Relaxed structures from a DFT study of these cases:
- SiH3(NSi2H6) adsorbed on amorphous SiO2 with 4.1 OH per nm²
- the reaction O-H* + SiH3(NSi2H6) → O-SiH3* + disilazane on amorphous SiO2 with 4.1 OH per nm²
- the reaction O-H* + SiH3(NSi2H6) → O-SiH2(NSi2H6)* + H2 on amorphous SiO2 with 4.1 OH per nm²

They can include metastable forms and reference structures, such as a clean host or a free molecule. Learned potentials proposed many of the starting structures, and made any amorphous part.

A slab (H21NO60Si32), relaxed in r2SCAN+rVV10 with the first 34 atoms held:
114
Lattice="12.0481 0 0 -0.1842 12.0409 0 0 0 30" pbc="T T F"
H 6.495 8.504 6
H 1.397 2.37 6.221
H 5.891 4.253 6.189
H 11.44 11.547 6.236
O 0.269 11.59 6.618
O 0.771 2.226 6.933
O 8.161 3.645 7.092
H 10.634 4.226 7.212
Si 6.606 3.958 7.436
Si 6.571 8.685 7.449
Si 0.771 0.764 7.654
O 7.192 10.182 7.744
H 2.94 4.14 7.884
Si 9.444 3.98 8.027
O 5.941 2.668 8.148
O 7.549 7.546 8.092
O 5.076 8.57 8.086
O 2.237 0.405 8.21
O 6.488 5.182 8.481
O 9.145 0.083 8.704
O 11.695 0.874 8.784
O 9.067 5.368 8.81
O 3.884 10.753 8.875
O 9.703 2.679 8.951
Si 7.654 6.183 8.968
Si 7.948 10.878 9
Si 3.326 0.06 9.346
Si 10.2 1.178 9.301
Si 4.285 9.267 9.312
O 8.806 9.659 9.647
O 2.968 8.441 9.835
O 6.863 11.426 10.101
O 5.329 9.28 10.562
O 2.308 11.819 10.685
Si 3.014 4.293 9.329
O 2.998 5.888 9.464
O 4.471 1.166 9.661
Si 5.368 2.517 9.674
O 4.385 3.75 9.989
O 1.806 3.582 10.147
O 7.316 6.417 10.535
Si 2.85 7.022 10.574
O 6.522 2.628 10.828
O 10.353 1.088 10.9
Si 9.194 9.465 11.214
O 1.412 6.794 11.294
O 11.728 3.272 11.548
O 10.685 9.98 11.49
O 4.138 7.033 11.568
Si 1.295 3.303 11.66
O 8.996 7.952 11.714
Si 7.109 11.487 11.706
O 9.049 3.177 11.769
Si 10.454 2.354 11.913
Si 4.961 8.404 11.912
O 7.971 0.858 12.026
Si 7.619 2.43 12.014
Si 7.649 7.077 11.966
Si 2.009 0.279 12.14
O 8.182 10.359 12.104
O 1.946 1.913 12.218
O 0.33 11.783 12.352
O 6.407 8 12.491
O 1.689 4.565 12.635
O 5.868 11.329 12.732
Si 1.177 6.115 12.753
Si 11.449 10.553 12.79
O 3.967 9.254 12.856
O 7.919 6.038 13.168
O 11.707 6.138 13.343
O 0.278 9.301 13.311
O 2.754 11.616 13.269
O 10.726 1.81 13.401
O 7.187 2.741 13.544
H 4.275 5.415 13.572
O 1.964 7.149 13.742
H 4.337 3.007 13.835
O 10.406 11.184 13.883
Si 3.365 10.274 13.961
Si 1.175 8.447 14.364
Si 5.951 11.279 14.385
Si 10.335 0.662 14.461
Si 4.372 4.307 14.548
H 8.005 10.404 14.531
Si 8.216 6.455 14.728
O 9.674 7.205 14.733
O 8.772 0.853 14.799
Si 11.166 6.619 14.822
Si 7.444 1.815 14.886
O 2.283 9.49 14.891
O 7.114 10.244 14.864
O 4.563 10.692 14.94
O 6.251 0.727 14.965
H 0.651 3.4 15.064
H 6.996 8.323 15.131
H 2.413 1.791 15.246
H 5.644 4.475 15.285
O 7.079 7.386 15.364
O 0.111 7.787 15.399
O 8.355 5.113 15.636
O 11.297 0.931 15.738
N 3.062 4.322 15.697
H 11.709 4.607 15.701
Si 1.899 3.055 15.817
O 11.086 5.339 15.826
H 9.274 4.96 15.922
H 7.621 3.66 16.086
O 7.455 2.704 16.208
H 3.775 6.768 16.3
H 11.199 0.385 16.52
Si 3.065 5.601 16.879
H 1.503 2.881 17.236
H 1.664 5.972 17.199
H 3.741 5.188 18.133

A slab (H21NO60Si32), relaxed in r2SCAN+rVV10 with the first 34 atoms held:
114
Lattice="12.0481 0 0 -0.1842 12.0409 0 0 0 30" pbc="T T F"
H 6.495 8.504 6
H 1.397 2.37 6.221
H 5.891 4.253 6.189
H 11.44 11.547 6.236
O 0.269 11.59 6.618
O 0.771 2.226 6.933
O 8.161 3.645 7.092
H 10.634 4.226 7.212
Si 6.606 3.958 7.436
Si 6.571 8.685 7.449
Si 0.771 0.764 7.654
O 7.192 10.182 7.744
H 2.94 4.14 7.884
Si 9.444 3.98 8.027
O 5.941 2.668 8.148
O 7.549 7.546 8.092
O 5.076 8.57 8.086
O 2.237 0.405 8.21
O 6.488 5.182 8.481
O 9.145 0.083 8.704
O 11.695 0.874 8.784
O 9.067 5.368 8.81
O 3.884 10.753 8.875
O 9.703 2.679 8.951
Si 7.654 6.183 8.968
Si 7.948 10.878 9
Si 3.326 0.06 9.346
Si 10.2 1.178 9.301
Si 4.285 9.267 9.312
O 8.806 9.659 9.647
O 2.968 8.441 9.835
O 6.863 11.426 10.101
O 5.329 9.28 10.562
O 2.308 11.819 10.685
Si 3.012 4.293 9.33
O 3.002 5.888 9.461
O 4.472 1.165 9.662
Si 5.367 2.517 9.673
O 4.381 3.747 9.99
O 1.801 3.585 10.149
O 7.317 6.417 10.535
Si 2.851 7.02 10.572
O 6.523 2.632 10.823
O 10.35 1.084 10.901
Si 9.196 9.467 11.214
O 1.411 6.789 11.286
O 10.688 9.979 11.488
O 11.727 3.261 11.56
O 4.139 7.032 11.568
Si 1.294 3.301 11.663
O 8.996 7.954 11.714
Si 7.108 11.487 11.707
O 9.05 3.174 11.776
Si 10.451 2.344 11.921
Si 4.96 8.403 11.912
O 7.964 0.861 12.03
Si 7.615 2.433 12.013
Si 7.649 7.08 11.965
Si 2.012 0.278 12.14
O 8.185 10.363 12.104
O 1.951 1.913 12.219
O 0.334 11.781 12.351
O 6.407 8.002 12.49
O 1.687 4.565 12.638
Si 1.175 6.116 12.747
O 5.868 11.326 12.734
Si 11.452 10.551 12.789
O 3.967 9.254 12.856
O 7.917 6.042 13.17
O 11.703 6.14 13.332
O 0.274 9.296 13.314
O 2.757 11.615 13.269
O 10.716 1.793 13.408
O 7.171 2.751 13.539
H 4.25 5.45 13.648
O 1.962 7.149 13.735
H 4.305 3.033 13.842
O 10.413 11.186 13.879
Si 3.364 10.272 13.962
Si 1.174 8.444 14.366
Si 5.946 11.285 14.388
Si 10.316 0.645 14.474
Si 4.332 4.312 14.591
H 8.01 10.432 14.578
Si 8.212 6.466 14.728
O 9.674 7.206 14.733
O 8.753 0.859 14.795
Si 11.165 6.616 14.814
Si 7.428 1.824 14.878
O 2.281 9.488 14.89
O 7.11 10.257 14.878
O 4.561 10.691 14.942
O 6.233 0.739 14.961
H 0.612 3.34 15.077
H 7 8.34 15.134
H 2.405 1.763 15.228
H 5.596 4.453 15.349
O 7.077 7.401 15.36
O 0.117 7.771 15.399
O 8.343 5.126 15.641
N 3.007 4.3 15.723
H 11.709 4.595 15.656
O 11.231 0.799 15.802
Si 1.871 3.008 15.821
O 11.082 5.32 15.802
H 9.264 4.967 15.916
H 7.614 3.671 16.077
O 7.472 2.711 16.202
H 3.583 6.783 16.346
H 10.833 1.195 16.58
Si 2.978 5.56 16.929
H 1.471 2.799 17.235
H 1.567 5.821 17.31
H 3.737 5.172 18.143

A slab (H21NO60Si32), relaxed in r2SCAN+rVV10 with the first 34 atoms held:
114
Lattice="12.0481 0 0 -0.1842 12.0409 0 0 0 30" pbc="T T F"
H 6.495 8.504 6
H 1.397 2.37 6.221
H 5.891 4.253 6.189
H 11.44 11.547 6.236
O 0.269 11.59 6.618
O 0.771 2.226 6.933
O 8.161 3.645 7.092
H 10.634 4.226 7.212
Si 6.606 3.958 7.436
Si 6.571 8.685 7.449
Si 0.771 0.764 7.654
O 7.192 10.182 7.744
H 2.94 4.14 7.884
Si 9.444 3.98 8.027
O 5.941 2.668 8.148
O 7.549 7.546 8.092
O 5.076 8.57 8.086
O 2.237 0.405 8.21
O 6.488 5.182 8.481
O 9.145 0.083 8.704
O 11.695 0.874 8.784
O 9.067 5.368 8.81
O 3.884 10.753 8.875
O 9.703 2.679 8.951
Si 7.654 6.183 8.968
Si 7.948 10.878 9
Si 3.326 0.06 9.346
Si 10.2 1.178 9.301
Si 4.285 9.267 9.312
O 8.806 9.659 9.647
O 2.968 8.441 9.835
O 6.863 11.426 10.101
O 5.329 9.28 10.562
O 2.308 11.819 10.685
Si 3.009 4.29 9.33
O 3.006 5.886 9.461
O 4.472 1.163 9.661
Si 5.365 2.515 9.669
O 4.378 3.743 9.99
O 1.797 3.582 10.147
O 7.322 6.42 10.536
Si 2.848 7.02 10.569
O 6.532 2.629 10.803
O 10.352 1.095 10.902
Si 9.197 9.475 11.216
O 1.399 6.795 11.267
O 10.683 10 11.502
O 11.736 3.263 11.582
O 4.131 7.027 11.574
Si 1.305 3.308 11.669
O 8.999 7.963 11.717
Si 7.105 11.492 11.705
O 9.045 3.178 11.785
Si 10.451 2.352 11.928
Si 4.959 8.399 11.91
O 7.959 0.865 12.036
Si 7.607 2.439 12.007
Si 7.655 7.082 11.966
Si 2.015 0.279 12.142
O 8.18 10.365 12.104
O 1.97 1.915 12.216
O 0.338 11.786 12.38
O 6.404 7.994 12.492
O 1.718 4.583 12.62
Si 1.184 6.125 12.733
O 5.863 11.323 12.727
O 3.965 9.258 12.845
Si 11.428 10.575 12.815
O 7.942 6.046 13.166
O 2.769 11.625 13.272
O 10.702 1.802 13.417
O 11.729 6.125 13.353
O 0.227 9.313 13.367
O 7.11 2.768 13.512
O 1.972 7.181 13.698
O 10.37 11.219 13.885
Si 3.37 10.273 13.957
Si 1.175 8.451 14.366
Si 5.945 11.283 14.38
Si 10.265 0.676 14.489
H 8.011 10.419 14.506
H 0.844 2.798 14.608
Si 8.258 6.443 14.725
O 9.723 7.165 14.745
O 8.709 0.944 14.81
Si 11.215 6.583 14.848
O 6.192 0.741 14.943
Si 7.35 1.863 14.866
O 2.283 9.496 14.884
O 7.129 10.276 14.868
O 4.572 10.669 14.94
H 3.143 3.403 15.109
H 7.036 8.309 15.143
O 7.131 7.374 15.38
O 0.169 7.741 15.426
Si 1.898 2.804 15.643
O 8.384 5.084 15.614
O 11.145 0.803 15.844
H 9.294 4.92 15.918
O 11.136 5.307 15.85
H 2.149 1.42 16.108
H 7.549 3.706 16.059
H 11.927 4.806 16.133
H 2.708 5.888 16.114
O 7.287 2.77 16.177
H 10.724 1.236 16.591
N 1.354 3.814 16.984
Si 2.34 5.215 17.38
H 11.025 2.951 17.797
H 3.571 4.826 18.11
Si 0.392 3.083 18.245
H 1.528 6.124 18.22
H 0.89 1.73 18.583
H 0.426 3.959 19.437

A slab (H21NO60Si32), relaxed in r2SCAN+rVV10 with the first 34 atoms held:
114
Lattice="12.0481 0 0 -0.1842 12.0409 0 0 0 30" pbc="T T F"
H 6.495 8.504 6
H 1.397 2.37 6.221
H 5.891 4.253 6.189
H 11.44 11.547 6.236
O 0.269 11.59 6.618
O 0.771 2.226 6.933
O 8.161 3.645 7.092
H 10.634 4.226 7.212
Si 6.606 3.958 7.436
Si 6.571 8.685 7.449
Si 0.771 0.764 7.654
O 7.192 10.182 7.744
H 2.94 4.14 7.884
Si 9.444 3.98 8.027
O 5.941 2.668 8.148
O 7.549 7.546 8.092
O 5.076 8.57 8.086
O 2.237 0.405 8.21
O 6.488 5.182 8.481
O 9.145 0.083 8.704
O 11.695 0.874 8.784
O 9.067 5.368 8.81
O 3.884 10.753 8.875
O 9.703 2.679 8.951
Si 7.654 6.183 8.968
Si 7.948 10.878 9
Si 3.326 0.06 9.346
Si 10.2 1.178 9.301
Si 4.285 9.267 9.312
O 8.806 9.659 9.647
O 2.968 8.441 9.835
O 6.863 11.426 10.101
O 5.329 9.28 10.562
O 2.308 11.819 10.685
Si 3.016 4.296 9.33
O 3.017 5.893 9.459
O 4.471 1.163 9.66
Si 5.366 2.514 9.669
O 4.384 3.745 9.99
O 1.805 3.6 10.154
O 7.315 6.42 10.533
Si 2.851 7.02 10.572
O 6.533 2.618 10.804
O 10.352 1.096 10.902
Si 9.199 9.472 11.214
O 1.406 6.785 11.276
O 10.685 9.99 11.504
O 11.728 3.283 11.551
O 4.132 7.03 11.581
Si 1.296 3.314 11.668
O 8.998 7.958 11.711
Si 7.109 11.491 11.704
O 9.043 3.18 11.772
Si 10.453 2.364 11.916
Si 4.958 8.404 11.912
O 7.964 0.861 12.048
Si 7.61 2.436 12.006
Si 7.652 7.083 11.96
Si 2.01 0.281 12.142
O 8.18 10.36 12.101
O 1.943 1.914 12.206
O 0.339 11.775 12.382
O 6.404 7.995 12.494
O 1.697 4.575 12.645
Si 1.18 6.124 12.746
O 5.865 11.316 12.723
O 3.965 9.264 12.846
Si 11.419 10.575 12.82
O 7.942 6.045 13.158
O 2.774 11.637 13.272
O 10.726 1.829 13.406
O 11.719 6.144 13.355
O 0.212 9.314 13.385
O 7.124 2.774 13.511
O 1.966 7.182 13.71
O 10.344 11.231 13.866
Si 3.376 10.285 13.958
H 4.046 2.996 14.108
Si 1.178 8.46 14.375
Si 5.963 11.274 14.374
Si 10.305 0.697 14.481
H 8.028 10.403 14.488
H 5.447 5.15 14.609
Si 8.258 6.455 14.71
O 9.714 7.191 14.729
Si 11.207 6.613 14.844
O 6.246 0.726 14.938
O 8.769 1.023 14.855
Si 7.371 1.881 14.871
O 2.287 9.507 14.882
O 7.146 10.259 14.852
O 4.584 10.677 14.937
H 1.817 2.752 15.071
H 7.044 8.336 15.127
Si 3.256 3.002 15.36
O 7.127 7.396 15.355
O 0.171 7.749 15.439
O 8.379 5.105 15.611
H 4.205 7.018 15.58
O 11.267 0.737 15.779
Si 4.735 5.653 15.807
O 11.114 5.335 15.852
H 9.278 4.958 15.951
H 7.506 3.731 16.057
N 3.396 4.564 16.118
O 7.211 2.804 16.165
H 3.723 1.91 16.252
H 11.903 5.023 16.317
H 11.213 1.486 16.374
H 5.635 5.668 16.984
H 1.062 4.337 17.286
Si 2.434 4.899 17.507
H 2.318 6.364 17.701
H 2.923 4.266 18.756

A slab (H21NO60Si32), relaxed in r2SCAN+rVV10 with the first 34 atoms held:
114
Lattice="12.0481 0 0 -0.1842 12.0409 0 0 0 30" pbc="T T F"
H 6.495 8.504 6
H 1.397 2.37 6.221
H 5.891 4.253 6.189
H 11.44 11.547 6.236
O 0.269 11.59 6.618
O 0.771 2.226 6.933
O 8.161 3.645 7.092
H 10.634 4.226 7.212
Si 6.606 3.958 7.436
Si 6.571 8.685 7.449
Si 0.771 0.764 7.654
O 7.192 10.182 7.744
H 2.94 4.14 7.884
Si 9.444 3.98 8.027
O 5.941 2.668 8.148
O 7.549 7.546 8.092
O 5.076 8.57 8.086
O 2.237 0.405 8.21
O 6.488 5.182 8.481
O 9.145 0.083 8.704
O 11.695 0.874 8.784
O 9.067 5.368 8.81
O 3.884 10.753 8.875
O 9.703 2.679 8.951
Si 7.654 6.183 8.968
Si 7.948 10.878 9
Si 3.326 0.06 9.346
Si 10.2 1.178 9.301
Si 4.285 9.267 9.312
O 8.806 9.659 9.647
O 2.968 8.441 9.835
O 6.863 11.426 10.101
O 5.329 9.28 10.562
O 2.308 11.819 10.685
Si 3.011 4.291 9.329
O 3.005 5.887 9.461
O 4.471 1.164 9.661
Si 5.365 2.516 9.67
O 4.38 3.745 9.989
O 1.8 3.58 10.144
O 7.321 6.421 10.535
Si 2.848 7.02 10.57
O 6.528 2.626 10.809
O 10.356 1.1 10.902
Si 9.195 9.474 11.216
O 1.4 6.797 11.271
O 10.68 10.001 11.505
O 11.736 3.275 11.571
O 4.132 7.027 11.575
Si 1.306 3.309 11.665
O 8.998 7.962 11.716
Si 7.105 11.494 11.705
O 9.042 3.184 11.775
Si 10.451 2.365 11.918
Si 4.959 8.399 11.91
O 7.967 0.864 12.03
Si 7.609 2.437 12.008
Si 7.655 7.081 11.967
Si 2.012 0.279 12.141
O 8.177 10.363 12.105
O 1.964 1.914 12.21
O 0.334 11.785 12.383
O 6.404 7.994 12.492
O 1.722 4.582 12.617
Si 1.187 6.122 12.735
O 5.863 11.328 12.726
O 3.965 9.258 12.846
Si 11.426 10.573 12.818
O 7.942 6.044 13.166
O 2.764 11.623 13.271
O 10.704 1.822 13.41
O 11.732 6.122 13.354
O 0.225 9.312 13.371
O 7.127 2.757 13.519
O 1.974 7.178 13.702
O 10.367 11.215 13.894
Si 3.369 10.274 13.957
Si 1.175 8.447 14.367
Si 5.947 11.281 14.379
Si 10.282 0.693 14.473
H 8.003 10.402 14.469
H 0.867 2.781 14.57
Si 8.258 6.441 14.725
O 9.723 7.166 14.74
O 8.725 0.923 14.806
Si 11.213 6.578 14.848
Si 7.37 1.852 14.874
O 2.281 9.497 14.884
O 7.13 10.266 14.857
O 4.571 10.672 14.939
O 6.208 0.733 14.951
H 7.034 8.308 15.135
H 3.112 3.406 15.221
O 7.133 7.375 15.379
O 0.165 7.741 15.426
O 8.381 5.084 15.616
Si 1.853 2.763 15.668
O 11.218 0.945 15.777
O 11.12 5.305 15.848
H 9.293 4.915 15.915
H 2.121 1.368 16.088
H 7.561 3.695 16.068
H 11.883 4.76 16.126
O 7.302 2.758 16.183
H 2.537 5.87 16.245
H 11.161 0.33 16.51
N 1.238 3.718 17.01
Si 2.197 5.115 17.474
H 10.837 3.211 17.952
Si 0.226 2.984 18.235
H 3.443 4.717 18.171
H 0.483 1.525 18.302
H 1.371 5.96 18.367
H 0.565 3.596 19.543

A slab (H21NO60Si32), relaxed in r2SCAN+rVV10 with the first 34 atoms held:
114
Lattice="12.0481 0 0 -0.1842 12.0409 0 0 0 30" pbc="T T F"
H 6.495 8.504 6
H 1.397 2.37 6.221
H 5.891 4.253 6.189
H 11.44 11.547 6.236
O 0.269 11.59 6.618
O 0.771 2.226 6.933
O 8.161 3.645 7.092
H 10.634 4.226 7.212
Si 6.606 3.958 7.436
Si 6.571 8.685 7.449
Si 0.771 0.764 7.654
O 7.192 10.182 7.744
H 2.94 4.14 7.884
Si 9.444 3.98 8.027
O 5.941 2.668 8.148
O 7.549 7.546 8.092
O 5.076 8.57 8.086
O 2.237 0.405 8.21
O 6.488 5.182 8.481
O 9.145 0.083 8.704
O 11.695 0.874 8.784
O 9.067 5.368 8.81
O 3.884 10.753 8.875
O 9.703 2.679 8.951
Si 7.654 6.183 8.968
Si 7.948 10.878 9
Si 3.326 0.06 9.346
Si 10.2 1.178 9.301
Si 4.285 9.267 9.312
O 8.806 9.659 9.647
O 2.968 8.441 9.835
O 6.863 11.426 10.101
O 5.329 9.28 10.562
O 2.308 11.819 10.685
Si 3.002 4.291 9.331
O 2.979 5.885 9.478
O 4.472 1.166 9.662
Si 5.363 2.52 9.673
O 4.375 3.749 9.988
O 1.793 3.571 10.142
O 7.315 6.419 10.534
Si 2.841 7.026 10.582
O 6.519 2.639 10.824
O 10.352 1.089 10.9
Si 9.2 9.468 11.213
O 1.404 6.816 11.308
O 10.695 9.974 11.484
O 11.727 3.266 11.574
O 4.134 7.033 11.574
Si 1.294 3.303 11.663
O 8.994 7.956 11.715
Si 7.112 11.489 11.706
O 9.047 3.178 11.778
Si 10.449 2.347 11.924
Si 4.959 8.405 11.912
O 7.962 0.866 12.024
Si 7.612 2.437 12.013
Si 7.647 7.081 11.964
Si 2.016 0.282 12.14
O 8.194 10.369 12.102
O 1.957 1.915 12.214
O 0.341 11.778 12.357
O 6.405 8.001 12.492
O 1.705 4.577 12.617
O 5.876 11.325 12.738
Si 1.183 6.119 12.763
Si 11.459 10.546 12.786
O 3.968 9.261 12.852
O 7.918 6.038 13.164
O 0.285 9.291 13.308
O 2.77 11.629 13.269
O 10.704 1.782 13.405
O 11.721 6.135 13.372
O 7.163 2.749 13.541
H 4.223 5.422 13.752
O 1.976 7.151 13.752
H 4.189 2.995 13.883
O 10.416 11.17 13.879
Si 3.375 10.285 13.959
Si 1.193 8.457 14.365
Si 5.958 11.283 14.392
Si 10.318 0.63 14.469
H 8.022 10.433 14.588
H 0.767 2.971 14.656
Si 4.225 4.256 14.663
Si 8.236 6.456 14.716
O 9.696 7.194 14.706
O 8.753 0.85 14.786
Si 11.194 6.639 14.845
Si 7.433 1.819 14.877
O 2.292 9.505 14.889
O 7.122 10.254 14.882
O 4.573 10.689 14.943
O 6.238 0.736 14.968
H 7.019 8.324 15.138
O 7.109 7.387 15.369
O 0.14 7.803 15.418
H 5.46 4.321 15.479
O 8.384 5.109 15.619
H 2.475 1.612 15.694
N 2.842 4.252 15.733
O 11.233 0.746 15.799
Si 1.749 2.902 15.76
O 11.142 5.388 15.895
H 9.28 4.988 15.976
H 7.637 3.665 16.065
O 7.486 2.708 16.2
H 10.982 1.387 16.467
H 11.872 5.306 16.522
H 3.46 6.68 16.51
H 0.994 2.987 17.043
Si 2.807 5.439 16.991
H 1.391 5.751 17.344
H 3.465 4.981 18.239

A slab (H12O60Si29), relaxed in r2SCAN+rVV10 with the first 34 atoms held:
101
Lattice="12.0481 0 0 -0.1842 12.0409 0 0 0 30" pbc="T T F"
H 6.495 8.504 6
H 1.397 2.37 6.221
H 5.891 4.253 6.189
H 11.44 11.547 6.235
O 0.269 11.591 6.618
O 0.771 2.226 6.933
O 8.161 3.645 7.092
H 10.633 4.226 7.212
Si 6.606 3.958 7.436
Si 6.571 8.685 7.449
Si 0.771 0.764 7.654
O 7.192 10.182 7.744
H 2.94 4.14 7.884
Si 9.444 3.98 8.027
O 5.941 2.668 8.148
O 7.549 7.546 8.092
O 5.076 8.57 8.086
O 2.237 0.405 8.21
O 6.488 5.182 8.481
O 9.145 0.083 8.704
O 11.695 0.874 8.784
O 9.067 5.368 8.81
O 3.884 10.753 8.875
O 9.703 2.679 8.951
Si 7.654 6.183 8.968
Si 7.948 10.878 9.001
Si 3.326 0.06 9.346
Si 10.2 1.178 9.301
Si 4.285 9.267 9.312
O 8.806 9.659 9.647
O 2.968 8.441 9.835
O 6.863 11.426 10.101
O 5.329 9.28 10.562
O 2.308 11.819 10.685
Si 3.014 4.297 9.33
O 3.007 5.892 9.465
O 4.471 1.166 9.661
Si 5.363 2.517 9.667
O 4.386 3.751 9.986
O 1.811 3.586 10.155
O 7.328 6.398 10.546
Si 2.843 7.022 10.577
O 6.532 2.635 10.801
O 10.36 1.095 10.9
Si 9.194 9.473 11.217
O 1.403 6.788 11.287
O 10.687 9.975 11.5
O 11.737 3.279 11.551
O 4.127 7.036 11.583
O 9.058 3.195 11.747
Si 1.305 3.311 11.672
O 8.994 7.957 11.714
Si 7.114 11.501 11.705
Si 10.46 2.366 11.906
Si 4.956 8.406 11.911
O 7.983 0.874 12.007
Si 7.628 2.445 11.981
Si 7.65 7.084 11.967
Si 2.007 0.28 12.14
O 8.177 10.365 12.102
O 1.948 1.912 12.22
O 0.332 11.775 12.357
O 6.404 8.001 12.479
O 1.7 4.571 12.643
O 5.873 11.377 12.739
Si 1.179 6.117 12.756
Si 11.448 10.549 12.803
O 3.987 9.273 12.861
O 7.919 6.092 13.222
O 0.265 9.301 13.349
O 2.755 11.621 13.27
O 10.71 1.826 13.4
O 11.715 6.145 13.354
O 7.175 2.774 13.501
O 1.98 7.161 13.722
O 10.396 11.192 13.878
Si 3.37 10.284 13.966
Si 1.187 8.438 14.377
Si 5.937 11.355 14.391
Si 10.329 0.662 14.454
Si 8.199 6.646 14.734
O 9.712 7.226 14.741
H 8.036 10.645 14.696
O 8.753 0.869 14.761
Si 7.45 1.861 14.84
Si 11.192 6.592 14.85
O 2.299 9.486 14.892
O 7.134 10.367 14.896
O 4.568 10.728 14.94
O 6.23 0.808 14.969
H 7.112 8.641 15.107
O 7.14 7.688 15.32
O 0.157 7.746 15.423
O 11.253 0.766 15.772
O 11.182 5.295 15.821
O 8.125 5.388 15.805
H 7.73 3.749 15.925
O 7.549 2.811 16.121
H 11.331 1.611 16.219
H 10.324 5.064 16.191
H 7.644 5.663 16.594

A slab (H14O60Si30), relaxed in r2SCAN+rVV10 with the first 34 atoms held:
104
Lattice="12.0481 0 0 -0.1842 12.0409 0 0 0 30" pbc="T T F"
H 6.495 8.504 6
H 1.397 2.37 6.221
H 5.891 4.253 6.189
H 11.44 11.547 6.235
O 0.269 11.591 6.618
O 0.771 2.226 6.933
O 8.161 3.645 7.092
H 10.633 4.226 7.212
Si 6.606 3.958 7.436
Si 6.571 8.685 7.449
Si 0.771 0.764 7.654
O 7.192 10.182 7.744
H 2.94 4.14 7.884
Si 9.444 3.98 8.027
O 5.941 2.668 8.148
O 7.549 7.546 8.092
O 5.076 8.57 8.086
O 2.237 0.405 8.21
O 6.488 5.182 8.481
O 9.145 0.083 8.704
O 11.695 0.874 8.784
O 9.067 5.368 8.81
O 3.884 10.753 8.875
O 9.703 2.679 8.951
Si 7.654 6.183 8.968
Si 7.948 10.878 9.001
Si 3.326 0.06 9.346
Si 10.2 1.178 9.301
Si 4.285 9.267 9.312
O 8.806 9.659 9.647
O 2.968 8.441 9.835
O 6.863 11.426 10.101
O 5.329 9.28 10.562
O 2.308 11.819 10.685
Si 3.016 4.297 9.33
O 3.014 5.893 9.456
O 4.471 1.164 9.66
Si 5.363 2.515 9.668
O 4.388 3.75 9.987
O 1.813 3.587 10.154
O 7.312 6.424 10.53
Si 2.849 7.019 10.572
O 6.523 2.614 10.818
O 10.335 1.091 10.903
Si 9.2 9.467 11.214
O 1.407 6.782 11.275
O 11.73 3.271 11.533
O 10.683 9.994 11.503
O 4.137 7.026 11.572
Si 1.299 3.312 11.668
O 8.996 7.956 11.711
Si 7.105 11.482 11.703
O 9.037 3.178 11.762
Si 10.452 2.367 11.905
Si 4.96 8.399 11.911
Si 7.61 2.435 12.007
Si 7.652 7.078 11.962
Si 2.006 0.279 12.142
O 7.943 0.856 12.079
O 8.183 10.361 12.103
O 1.947 1.913 12.219
O 0.326 11.788 12.372
O 6.407 7.996 12.494
O 1.687 4.572 12.641
Si 1.168 6.122 12.747
O 5.856 11.29 12.711
Si 11.423 10.575 12.817
O 3.966 9.253 12.85
O 7.935 6.022 13.141
O 11.707 6.155 13.338
O 2.758 11.615 13.268
O 10.71 1.841 13.399
O 0.227 9.325 13.375
O 7.154 2.774 13.534
O 1.962 7.178 13.708
O 10.347 11.232 13.87
Si 3.357 10.265 13.959
Si 1.16 8.444 14.377
H 7.995 10.299 14.409
Si 5.954 11.228 14.356
Si 10.343 0.7 14.479
Si 8.265 6.385 14.708
O 9.699 7.155 14.735
Si 7.399 1.825 14.842
O 7.136 10.224 14.843
O 6.265 0.69 14.915
O 8.809 1.027 14.904
Si 11.199 6.569 14.857
O 2.277 9.489 14.888
O 4.567 10.673 14.937
H 7.006 8.207 15.183
O 7.111 7.269 15.394
O 0.142 7.746 15.424
O 8.522 5.029 15.551
O 11.34 0.766 15.746
H 7.853 4.346 15.712
O 11.262 5.29 15.841
H 10.381 4.914 15.995
O 7.216 2.782 16.134
H 11.498 1.613 16.169
H 5.283 1.912 17.579
Si 6.531 2.698 17.646
H 6.262 4.091 18.052
H 7.495 2.062 18.571
